Relaxed structures from a DFT study of HBr adsorbed on TiN(111), with a full layer of O in the places of the next N, and H on one O in three

They can include metastable forms and reference structures, such as a clean host or a free molecule. Learned potentials proposed many of the starting structures, and made any amorphous part.

A slab (BrH5N36O24Ti48), relaxed in r2SCAN+rVV10 with the first 48 atoms held:
114
Lattice="10.3475 0 0 -5.1737 8.9612 0 0 0 27" pbc="T T F"
O 1.725 0 5
O 6.898 0 5
O -0.862 1.494 5
O 4.311 1.494 5
O 1.725 2.987 5
O 6.898 2.987 5
O -0.862 4.481 5
O 4.311 4.481 5
O -3.449 5.974 5
O 1.725 5.974 5
O -0.862 7.468 5
O 4.311 7.468 5
Ti 3.449 0 5.95
Ti 8.623 0 5.95
Ti 0.862 1.494 5.95
Ti 6.036 1.494 5.95
Ti -1.725 2.987 5.95
Ti 3.449 2.987 5.95
Ti 0.862 4.481 5.95
Ti 6.036 4.481 5.95
Ti -1.725 5.974 5.95
Ti 3.449 5.974 5.95
Ti -4.311 7.468 5.95
Ti 0.862 7.468 5.95
N 0 0 7.17
N 5.174 0 7.17
N 2.587 1.494 7.17
N 7.761 1.494 7.17
N 0 2.987 7.17
N 5.174 2.987 7.17
N -2.587 4.481 7.17
N 2.587 4.481 7.17
N 0 5.974 7.17
N 5.174 5.974 7.17
N -2.587 7.468 7.17
N 2.587 7.468 7.17
Ti 1.725 0 8.389
Ti 6.898 0 8.389
Ti -0.862 1.494 8.389
Ti 4.311 1.494 8.389
Ti 1.725 2.987 8.389
Ti 6.898 2.987 8.389
Ti -0.862 4.481 8.389
Ti 4.311 4.481 8.389
Ti -3.449 5.974 8.389
Ti 1.725 5.974 8.389
Ti -0.862 7.468 8.389
Ti 4.311 7.468 8.389
N 0.861 1.497 9.615
N 6.034 1.498 9.616
N -1.721 2.986 9.617
N 3.453 2.99 9.615
N 0.859 4.476 9.613
N 6.033 4.479 9.615
N -1.728 5.975 9.615
N 3.448 5.98 9.616
N -4.307 7.468 9.616
N 0.866 7.469 9.616
N -1.725 8.957 9.612
N 3.45 8.958 9.615
Ti 5.178 0.003 10.833
Ti 2.594 1.49 10.837
Ti 7.755 1.488 10.844
Ti 0 2.986 10.847
Ti 2.585 4.486 10.84
Ti 7.76 4.477 10.842
Ti 0 5.975 10.837
Ti 5.173 5.974 10.839
Ti -5.169 8.96 10.846
Ti 5.174 2.988 10.856
Ti -2.583 7.469 10.855
Ti 2.579 7.473 10.856
N -0.86 1.503 12.071
N 4.318 1.502 12.066
N 1.71 2.987 12.068
N 6.887 2.992 12.066
N -0.856 4.473 12.072
N 4.319 4.468 12.072
N -3.445 5.985 12.075
N 1.735 5.974 12.06
N -0.871 7.463 12.061
N 4.305 7.467 12.078
N -3.459 8.949 12.059
N 1.731 8.954 12.072
Ti 3.427 0.052 13.206
Ti 6.089 1.465 13.232
Ti 0.813 7.432 13.212
Ti 8.661 0.068 13.265
Ti 0.904 1.428 13.26
Ti 3.37 2.986 13.255
Ti 8.549 2.984 13.257
Ti 6.074 4.549 13.267
Ti 0.895 4.554 13.263
Ti -1.695 5.918 13.277
Ti 3.49 5.91 13.256
Ti 5.981 7.467 13.291
O 2.59 1.494 14.249
O 10.343 0.002 14.264
O 7.758 1.489 14.268
O 2.583 4.476 14.258
O 7.761 4.474 14.261
O -0.003 5.975 14.257
O 5.168 5.969 14.265
O -0.006 8.952 14.341
O 0 2.986 14.388
O 5.168 2.982 14.391
O -2.571 7.471 14.365
O 2.578 7.461 14.387
H -2.32 7.613 15.346
H 0.002 2.984 15.352
H 5.155 2.957 15.356
H 2.538 7.448 15.352
H -0.269 8.792 15.358
Br -1.162 8.26 16.949

A slab (BrH5N36O24Ti48), relaxed in r2SCAN+rVV10 with the first 48 atoms held:
114
Lattice="10.3475 0 0 -5.1737 8.9612 0 0 0 27" pbc="T T F"
O 1.725 0 5
O 6.898 0 5
O -0.862 1.494 5
O 4.311 1.494 5
O 1.725 2.987 5
O 6.898 2.987 5
O -0.862 4.481 5
O 4.311 4.481 5
O -3.449 5.974 5
O 1.725 5.974 5
O -0.862 7.468 5
O 4.311 7.468 5
Ti 3.449 0 5.95
Ti 8.623 0 5.95
Ti 0.862 1.494 5.95
Ti 6.036 1.494 5.95
Ti -1.725 2.987 5.95
Ti 3.449 2.987 5.95
Ti 0.862 4.481 5.95
Ti 6.036 4.481 5.95
Ti -1.725 5.974 5.95
Ti 3.449 5.974 5.95
Ti -4.311 7.468 5.95
Ti 0.862 7.468 5.95
N 0 0 7.17
N 5.174 0 7.17
N 2.587 1.494 7.17
N 7.761 1.494 7.17
N 0 2.987 7.17
N 5.174 2.987 7.17
N -2.587 4.481 7.17
N 2.587 4.481 7.17
N 0 5.974 7.17
N 5.174 5.974 7.17
N -2.587 7.468 7.17
N 2.587 7.468 7.17
Ti 1.725 0 8.389
Ti 6.898 0 8.389
Ti -0.862 1.494 8.389
Ti 4.311 1.494 8.389
Ti 1.725 2.987 8.389
Ti 6.898 2.987 8.389
Ti -0.862 4.481 8.389
Ti 4.311 4.481 8.389
Ti -3.449 5.974 8.389
Ti 1.725 5.974 8.389
Ti -0.862 7.468 8.389
Ti 4.311 7.468 8.389
N 8.619 0 9.613
N 0.86 1.499 9.616
N 6.034 1.497 9.617
N -1.721 2.989 9.617
N 3.453 2.985 9.614
N 0.861 4.478 9.613
N 6.034 4.477 9.613
N -1.724 5.978 9.618
N 3.449 5.979 9.615
N -4.308 7.467 9.616
N 0.866 7.469 9.615
N -1.726 8.956 9.615
Ti 2.587 1.488 10.839
Ti 7.76 1.496 10.844
Ti 0 2.992 10.848
Ti 2.594 4.482 10.839
Ti 7.754 4.484 10.845
Ti 0.005 5.973 10.845
Ti 5.179 5.97 10.833
Ti -0.002 8.959 10.839
Ti 5.173 8.959 10.835
Ti 5.174 2.993 10.858
Ti -2.594 7.466 10.855
Ti 2.589 7.469 10.854
N -0.858 1.498 12.071
N 4.317 1.503 12.07
N 1.71 2.988 12.067
N 6.888 2.982 12.067
N -0.857 4.468 12.072
N 4.32 4.469 12.067
N -3.446 5.98 12.071
N 1.713 5.985 12.059
N -0.87 7.468 12.078
N 4.303 7.472 12.062
N 1.731 8.947 12.076
N -3.437 8.958 12.06
Ti 6.088 4.509 13.236
Ti 3.43 5.92 13.2
Ti 5.988 7.503 13.215
Ti 3.491 0.067 13.264
Ti 8.653 0.058 13.285
Ti 0.894 1.423 13.253
Ti 6.072 1.428 13.258
Ti 3.37 2.988 13.255
Ti 8.546 2.992 13.258
Ti 0.904 4.548 13.268
Ti -1.687 5.91 13.257
Ti 0.808 7.47 13.292
O 2.588 4.474 14.249
O 2.583 1.49 14.259
O 7.761 1.492 14.261
O 7.758 4.48 14.267
O -0.004 5.966 14.264
O 5.168 5.98 14.342
O -0.006 8.959 14.266
O 5.171 8.954 14.256
O 0 2.983 14.388
O 5.168 2.987 14.391
O -2.595 7.469 14.388
O 2.602 7.458 14.364
H 2.851 7.309 15.345
H 0.003 2.973 15.352
H 5.155 3.002 15.356
H 4.897 6.139 15.358
H -2.634 7.474 15.353
Br 3.998 6.666 16.948

A slab (BrH5N36O24Ti48), relaxed in r2SCAN+rVV10 with the first 48 atoms held:
114
Lattice="10.3475 0 0 -5.1737 8.9612 0 0 0 27" pbc="T T F"
O 1.725 0 5
O 6.898 0 5
O -0.862 1.494 5
O 4.311 1.494 5
O 1.725 2.987 5
O 6.898 2.987 5
O -0.862 4.481 5
O 4.311 4.481 5
O -3.449 5.974 5
O 1.725 5.974 5
O -0.862 7.468 5
O 4.311 7.468 5
Ti 3.449 0 5.95
Ti 8.623 0 5.95
Ti 0.862 1.494 5.95
Ti 6.036 1.494 5.95
Ti -1.725 2.987 5.95
Ti 3.449 2.987 5.95
Ti 0.862 4.481 5.95
Ti 6.036 4.481 5.95
Ti -1.725 5.974 5.95
Ti 3.449 5.974 5.95
Ti -4.311 7.468 5.95
Ti 0.862 7.468 5.95
N 0 0 7.17
N 5.174 0 7.17
N 2.587 1.494 7.17
N 7.761 1.494 7.17
N 0 2.987 7.17
N 5.174 2.987 7.17
N -2.587 4.481 7.17
N 2.587 4.481 7.17
N 0 5.974 7.17
N 5.174 5.974 7.17
N -2.587 7.468 7.17
N 2.587 7.468 7.17
Ti 1.725 0 8.389
Ti 6.898 0 8.389
Ti -0.862 1.494 8.389
Ti 4.311 1.494 8.389
Ti 1.725 2.987 8.389
Ti 6.898 2.987 8.389
Ti -0.862 4.481 8.389
Ti 4.311 4.481 8.389
Ti -3.449 5.974 8.389
Ti 1.725 5.974 8.389
Ti -0.862 7.468 8.389
Ti 4.311 7.468 8.389
N 0.861 1.496 9.616
N 6.032 1.498 9.617
N -1.718 2.988 9.615
N 3.452 2.985 9.617
N 0.862 4.477 9.615
N 6.034 4.479 9.613
N -1.723 5.978 9.616
N 3.447 5.979 9.616
N -4.307 7.466 9.616
N 0.866 7.47 9.617
N -1.726 8.958 9.614
N 3.445 8.96 9.613
Ti 5.171 0.001 10.84
Ti 2.586 1.49 10.845
Ti 7.756 1.497 10.841
Ti 0.005 2.987 10.847
Ti 2.593 4.483 10.847
Ti 7.759 4.479 10.835
Ti 0.003 5.973 10.843
Ti 5.168 5.972 10.832
Ti 5.171 8.953 10.837
Ti 5.176 2.998 10.859
Ti -2.586 7.467 10.854
Ti 2.59 7.468 10.856
N 1.741 0.001 12.059
N -0.855 1.503 12.067
N 4.314 1.496 12.077
N 1.712 2.99 12.072
N 6.89 2.978 12.06
N -0.858 4.472 12.072
N 4.316 4.471 12.072
N -3.443 5.977 12.061
N 1.724 5.983 12.067
N -0.877 7.469 12.077
N 4.298 7.467 12.068
N 1.731 8.949 12.071
Ti 6.091 4.505 13.218
Ti 3.449 5.913 13.23
Ti 6.001 7.513 13.204
Ti 3.48 0.049 13.299
Ti 8.665 0.07 13.262
Ti 0.899 1.427 13.259
Ti 6.072 1.427 13.256
Ti 3.374 2.986 13.258
Ti 8.543 2.996 13.256
Ti 0.906 4.545 13.265
Ti -1.689 5.922 13.278
Ti 0.788 7.469 13.259
O 2.581 1.493 14.265
O 7.762 1.49 14.259
O 2.587 4.477 14.268
O 7.756 4.482 14.256
O -0.001 5.967 14.262
O 5.182 5.972 14.341
O 0.001 8.96 14.266
O 5.168 8.957 14.251
O -0.004 2.984 14.387
O 5.179 2.989 14.389
O -2.603 7.453 14.367
O 2.591 7.467 14.39
H -2.855 7.307 15.345
H -0.012 2.975 15.352
H 5.204 3.013 15.353
H 5.452 6.122 15.359
H 2.611 7.462 15.355
Br 6.346 6.627 16.949

A slab (BrH5N36O24Ti48), relaxed in rev-vdW-DF2 with the first 48 atoms held:
114
Lattice="10.362 0 0 -5.181 8.9737 0 0 0 27.0378" pbc="T T F"
O 1.727 0 5.007
O 6.908 0 5.007
O -0.863 1.496 5.007
O 4.317 1.496 5.007
O 1.727 2.991 5.007
O 6.908 2.991 5.007
O -0.863 4.487 5.007
O 4.317 4.487 5.007
O -3.454 5.982 5.007
O 1.727 5.982 5.007
O -0.863 7.479 5.007
O 4.317 7.479 5.007
Ti 3.454 0 5.958
Ti 8.635 0 5.958
Ti 0.863 1.496 5.958
Ti 6.045 1.496 5.958
Ti -1.727 2.991 5.958
Ti 3.454 2.991 5.958
Ti 0.863 4.487 5.958
Ti 6.045 4.487 5.958
Ti -1.727 5.982 5.958
Ti 3.454 5.982 5.958
Ti -4.317 7.479 5.958
Ti 0.863 7.479 5.958
N 0 0 7.18
N 5.181 0 7.18
N 2.591 1.496 7.18
N 7.772 1.496 7.18
N 0 2.991 7.18
N 5.181 2.991 7.18
N -2.591 4.487 7.18
N 2.591 4.487 7.18
N 0 5.982 7.18
N 5.181 5.982 7.18
N -2.591 7.479 7.18
N 2.591 7.479 7.18
Ti 1.727 0 8.401
Ti 6.908 0 8.401
Ti -0.863 1.496 8.401
Ti 4.317 1.496 8.401
Ti 1.727 2.991 8.401
Ti 6.908 2.991 8.401
Ti -0.863 4.487 8.401
Ti 4.317 4.487 8.401
Ti -3.454 5.982 8.401
Ti 1.727 5.982 8.401
Ti -0.863 7.479 8.401
Ti 4.317 7.479 8.401
N 0.862 1.5 9.629
N 6.043 1.5 9.629
N -1.722 2.992 9.629
N 3.458 2.992 9.629
N 0.862 4.483 9.627
N 6.042 4.483 9.627
N -1.729 5.987 9.629
N 3.452 5.987 9.629
N -4.313 7.479 9.629
N 0.868 7.479 9.629
N -1.729 8.971 9.627
N 3.452 8.971 9.627
Ti 0 0 10.854
Ti 5.181 0 10.854
Ti 2.59 1.495 10.854
Ti 7.771 1.496 10.853
Ti 0.001 2.993 10.872
Ti 5.182 2.994 10.872
Ti -2.59 4.485 10.851
Ti 2.591 4.486 10.853
Ti -0.001 5.982 10.852
Ti 5.18 5.982 10.852
Ti -2.589 7.481 10.871
Ti 2.591 7.481 10.871
N -0.858 1.504 12.083
N 4.322 1.504 12.085
N 1.714 2.992 12.085
N 6.896 2.991 12.083
N -0.856 4.475 12.082
N 4.323 4.476 12.083
N -3.451 5.992 12.079
N 1.732 5.992 12.083
N -0.876 7.481 12.083
N 4.305 7.479 12.085
N -3.447 8.963 12.086
N 1.734 8.963 12.085
Ti 3.494 0.07 13.281
Ti 8.675 0.072 13.275
Ti 0.903 1.427 13.27
Ti 6.085 1.427 13.269
Ti 3.375 2.992 13.269
Ti 8.556 2.992 13.265
Ti 0.904 4.559 13.275
Ti 6.083 4.557 13.268
Ti -1.686 5.919 13.257
Ti 3.496 5.914 13.268
Ti 0.783 7.478 13.269
Ti 5.966 7.48 13.27
O 2.589 1.495 14.299
O 7.771 1.495 14.298
O 2.588 4.486 14.298
O 7.769 4.487 14.299
O -0.003 5.979 14.295
O 5.182 5.979 14.296
O 0 8.971 14.299
O 5.178 8.971 14.298
O -0.004 2.991 14.41
O 5.181 2.992 14.41
O -2.592 7.471 14.404
O 2.589 7.475 14.409
H -0.011 2.992 15.383
H 5.184 2.998 15.383
H -2.594 7.396 15.378
H 2.586 7.469 15.381
Br -2.662 5.313 17.113
H -2.698 5.801 18.466

A slab (BrH5N36O24Ti48), relaxed in vdW-DF2 with the first 48 atoms held:
114
Lattice="10.6041 0 0 -5.3021 9.1834 0 0 0 27.6696" pbc="T T F"
O 1.768 0 5.124
O 7.069 0 5.124
O -0.883 1.531 5.124
O 4.418 1.531 5.124
O 1.768 3.061 5.124
O 7.069 3.061 5.124
O -0.883 4.592 5.124
O 4.418 4.592 5.124
O -3.535 6.122 5.124
O 1.768 6.122 5.124
O -0.883 7.653 5.124
O 4.418 7.653 5.124
Ti 3.534 0 6.098
Ti 8.837 0 6.098
Ti 0.883 1.531 6.098
Ti 6.186 1.531 6.098
Ti -1.768 3.061 6.098
Ti 3.534 3.061 6.098
Ti 0.883 4.592 6.098
Ti 6.186 4.592 6.098
Ti -1.768 6.122 6.098
Ti 3.534 6.122 6.098
Ti -4.418 7.653 6.098
Ti 0.883 7.653 6.098
N 0 0 7.348
N 5.302 0 7.348
N 2.651 1.531 7.348
N 7.953 1.531 7.348
N 0 3.061 7.348
N 5.302 3.061 7.348
N -2.651 4.592 7.348
N 2.651 4.592 7.348
N 0 6.122 7.348
N 5.302 6.122 7.348
N -2.651 7.653 7.348
N 2.651 7.653 7.348
Ti 1.768 0 8.597
Ti 7.069 0 8.597
Ti -0.883 1.531 8.597
Ti 4.418 1.531 8.597
Ti 1.768 3.061 8.597
Ti 7.069 3.061 8.597
Ti -0.883 4.592 8.597
Ti 4.418 4.592 8.597
Ti -3.535 6.122 8.597
Ti 1.768 6.122 8.597
Ti -0.883 7.653 8.597
Ti 4.418 7.653 8.597
N 0.882 1.535 9.853
N 6.183 1.535 9.853
N -1.762 3.062 9.852
N 3.539 3.062 9.853
N 0.882 4.587 9.851
N 6.183 4.588 9.85
N -1.769 6.127 9.852
N 3.533 6.127 9.852
N -4.414 7.654 9.852
N 0.889 7.654 9.852
N -1.77 9.18 9.851
N 3.532 9.179 9.851
Ti 2.65 1.53 11.1
Ti 7.952 1.531 11.098
Ti 0.002 3.064 11.131
Ti 5.304 3.065 11.131
Ti -2.651 4.59 11.095
Ti 2.652 4.591 11.098
Ti -0.001 6.121 11.096
Ti 5.301 6.122 11.097
Ti -2.65 7.657 11.131
Ti 2.652 7.657 11.131
Ti -5.302 9.182 11.099
Ti -0.001 9.182 11.1
N -0.879 1.537 12.365
N 4.422 1.537 12.367
N 1.756 3.062 12.367
N 7.059 3.061 12.364
N -0.877 4.582 12.363
N 4.423 4.582 12.365
N -3.532 6.13 12.361
N 1.771 6.13 12.365
N -0.894 7.655 12.365
N 4.408 7.653 12.367
N -3.529 9.174 12.368
N 1.773 9.175 12.367
Ti 3.58 0.081 13.595
Ti 8.883 0.084 13.588
Ti 0.93 1.452 13.582
Ti 6.232 1.452 13.582
Ti 3.443 3.063 13.582
Ti 8.745 3.063 13.576
Ti 0.931 4.675 13.589
Ti 6.231 4.673 13.579
Ti -1.719 6.048 13.568
Ti 3.584 6.043 13.58
Ti 0.79 7.653 13.581
Ti 6.094 7.656 13.583
O 2.65 1.53 14.609
O 7.952 1.53 14.607
O 2.649 4.591 14.607
O 7.951 4.591 14.607
O -0.003 6.119 14.604
O 5.303 6.119 14.605
O -0.001 9.181 14.608
O 5.299 9.181 14.608
O -0.004 3.062 14.725
O 5.303 3.062 14.724
O -2.652 7.646 14.72
O 2.65 7.651 14.723
H -0.012 3.062 15.695
H 5.306 3.068 15.695
H -2.653 7.592 15.692
H 2.647 7.645 15.693
Br -2.716 5.347 17.501
H -2.747 5.776 18.878

A slab (BrH5N36O24Ti48), relaxed in rev-vdW-DF2 with the first 48 atoms held:
114
Lattice="10.362 0 0 -5.181 8.9737 0 0 0 27.0378" pbc="T T F"
O 1.727 0 5.007
O 6.908 0 5.007
O -0.863 1.496 5.007
O 4.317 1.496 5.007
O 1.727 2.991 5.007
O 6.908 2.991 5.007
O -0.863 4.487 5.007
O 4.317 4.487 5.007
O -3.454 5.982 5.007
O 1.727 5.982 5.007
O -0.863 7.479 5.007
O 4.317 7.479 5.007
Ti 3.454 0 5.958
Ti 8.635 0 5.958
Ti 0.863 1.496 5.958
Ti 6.045 1.496 5.958
Ti -1.727 2.991 5.958
Ti 3.454 2.991 5.958
Ti 0.863 4.487 5.958
Ti 6.045 4.487 5.958
Ti -1.727 5.982 5.958
Ti 3.454 5.982 5.958
Ti -4.317 7.479 5.958
Ti 0.863 7.479 5.958
N 0 0 7.18
N 5.181 0 7.18
N 2.591 1.496 7.18
N 7.772 1.496 7.18
N 0 2.991 7.18
N 5.181 2.991 7.18
N -2.591 4.487 7.18
N 2.591 4.487 7.18
N 0 5.982 7.18
N 5.181 5.982 7.18
N -2.591 7.479 7.18
N 2.591 7.479 7.18
Ti 1.727 0 8.401
Ti 6.908 0 8.401
Ti -0.863 1.496 8.401
Ti 4.317 1.496 8.401
Ti 1.727 2.991 8.401
Ti 6.908 2.991 8.401
Ti -0.863 4.487 8.401
Ti 4.317 4.487 8.401
Ti -3.454 5.982 8.401
Ti 1.727 5.982 8.401
Ti -0.863 7.479 8.401
Ti 4.317 7.479 8.401
N 0.863 1.499 9.629
N 6.041 1.5 9.63
N -1.721 2.992 9.628
N 3.457 2.99 9.631
N 0.864 4.483 9.629
N 6.042 4.485 9.627
N -1.725 5.986 9.629
N 3.452 5.988 9.629
N -4.313 7.477 9.629
N 0.867 7.48 9.63
N -1.728 8.971 9.627
N 3.45 8.972 9.627
Ti 5.176 5.981 10.848
Ti 5.179 0.001 10.855
Ti 2.59 1.493 10.859
Ti 7.768 1.499 10.855
Ti 0.005 2.991 10.863
Ti 5.182 3.002 10.873
Ti 2.597 4.489 10.861
Ti 7.771 4.486 10.85
Ti 0.003 5.982 10.858
Ti -2.588 7.477 10.868
Ti 2.593 7.478 10.872
Ti 5.179 8.967 10.851
N 1.743 0.002 12.073
N -0.856 1.505 12.081
N 4.32 1.498 12.092
N 1.715 2.994 12.087
N 6.9 2.983 12.075
N -0.859 4.478 12.087
N 4.322 4.478 12.087
N -3.447 5.986 12.075
N 1.729 5.992 12.082
N -0.878 7.48 12.09
N 4.304 7.477 12.083
N 1.734 8.962 12.086
Ti 6.099 4.513 13.236
Ti 3.457 5.922 13.25
Ti 6.01 7.521 13.22
Ti 3.484 0.048 13.315
Ti 8.678 0.069 13.278
Ti 0.9 1.429 13.276
Ti 6.08 1.429 13.273
Ti 3.38 2.99 13.275
Ti 8.557 3 13.273
Ti 0.907 4.552 13.282
Ti -1.692 5.932 13.293
Ti 0.79 7.479 13.276
O 2.585 1.495 14.291
O 7.773 1.493 14.286
O 2.591 4.484 14.295
O 7.767 4.488 14.282
O -0.001 5.977 14.288
O 0.002 8.972 14.293
O 5.178 8.969 14.276
O -0.003 2.988 14.412
O 5.186 2.993 14.414
O 5.193 5.982 14.37
O -2.607 7.463 14.392
O 2.595 7.477 14.416
H -0.011 2.98 15.387
H 5.211 3.015 15.389
H 5.465 6.132 15.404
H -2.857 7.317 15.385
H 2.611 7.474 15.391
Br 6.365 6.639 16.996

A slab (BrH5N36O24Ti48), relaxed in vdW-DF2 with the first 48 atoms held:
114
Lattice="10.6041 0 0 -5.3021 9.1834 0 0 0 27.6696" pbc="T T F"
O 1.768 0 5.124
O 7.069 0 5.124
O -0.883 1.531 5.124
O 4.418 1.531 5.124
O 1.768 3.061 5.124
O 7.069 3.061 5.124
O -0.883 4.592 5.124
O 4.418 4.592 5.124
O -3.535 6.122 5.124
O 1.768 6.122 5.124
O -0.883 7.653 5.124
O 4.418 7.653 5.124
Ti 3.534 0 6.098
Ti 8.837 0 6.098
Ti 0.883 1.531 6.098
Ti 6.186 1.531 6.098
Ti -1.768 3.061 6.098
Ti 3.534 3.061 6.098
Ti 0.883 4.592 6.098
Ti 6.186 4.592 6.098
Ti -1.768 6.122 6.098
Ti 3.534 6.122 6.098
Ti -4.418 7.653 6.098
Ti 0.883 7.653 6.098
N 0 0 7.348
N 5.302 0 7.348
N 2.651 1.531 7.348
N 7.953 1.531 7.348
N 0 3.061 7.348
N 5.302 3.061 7.348
N -2.651 4.592 7.348
N 2.651 4.592 7.348
N 0 6.122 7.348
N 5.302 6.122 7.348
N -2.651 7.653 7.348
N 2.651 7.653 7.348
Ti 1.768 0 8.597
Ti 7.069 0 8.597
Ti -0.883 1.531 8.597
Ti 4.418 1.531 8.597
Ti 1.768 3.061 8.597
Ti 7.069 3.061 8.597
Ti -0.883 4.592 8.597
Ti 4.418 4.592 8.597
Ti -3.535 6.122 8.597
Ti 1.768 6.122 8.597
Ti -0.883 7.653 8.597
Ti 4.418 7.653 8.597
N 6.183 4.589 9.85
N 3.529 9.182 9.849
N 0.882 1.534 9.852
N 6.181 1.536 9.853
N -1.76 3.062 9.852
N 3.538 3.059 9.854
N 0.883 4.587 9.852
N -1.764 6.127 9.852
N 3.532 6.128 9.852
N -4.413 7.652 9.851
N 0.887 7.655 9.853
N -1.769 9.179 9.851
Ti 5.299 0.002 11.1
Ti 2.649 1.524 11.108
Ti 7.947 1.536 11.102
Ti 0.006 3.061 11.118
Ti 5.304 3.075 11.129
Ti -2.652 4.593 11.096
Ti 2.659 4.593 11.107
Ti 0.005 6.12 11.105
Ti 5.295 6.12 11.089
Ti -2.649 7.651 11.125
Ti 2.655 7.654 11.129
Ti 5.297 9.175 11.095
N 1.782 0.002 12.354
N -0.877 1.538 12.361
N 4.421 1.533 12.372
N 1.756 3.064 12.368
N 7.062 3.053 12.356
N -0.88 4.583 12.367
N 4.422 4.585 12.367
N -3.531 6.124 12.355
N 1.768 6.13 12.362
N -0.897 7.655 12.372
N 4.406 7.651 12.363
N 1.774 9.172 12.367
Ti 6.248 4.62 13.54
Ti 6.144 7.702 13.523
Ti 3.573 0.057 13.632
Ti 8.886 0.081 13.593
Ti 0.925 1.455 13.59
Ti 6.226 1.454 13.586
Ti 3.449 3.059 13.588
Ti 8.748 3.072 13.586
Ti 0.933 4.665 13.595
Ti -1.725 6.061 13.609
Ti 3.535 6.053 13.556
Ti 0.799 7.655 13.588
O 2.645 1.529 14.599
O 7.954 1.529 14.592
O -2.654 4.594 14.587
O 2.652 4.587 14.602
O 0 6.116 14.595
O 0.001 9.182 14.601
O 5.295 9.18 14.581
O -0.003 3.058 14.728
O 5.307 3.063 14.727
O 5.311 6.12 14.681
O -2.666 7.639 14.706
O 2.655 7.653 14.73
H -0.011 3.05 15.7
H 5.331 3.091 15.699
H 5.546 6.251 15.701
H -2.886 7.513 15.69
H 2.675 7.646 15.702
Br 6.479 6.78 17.384
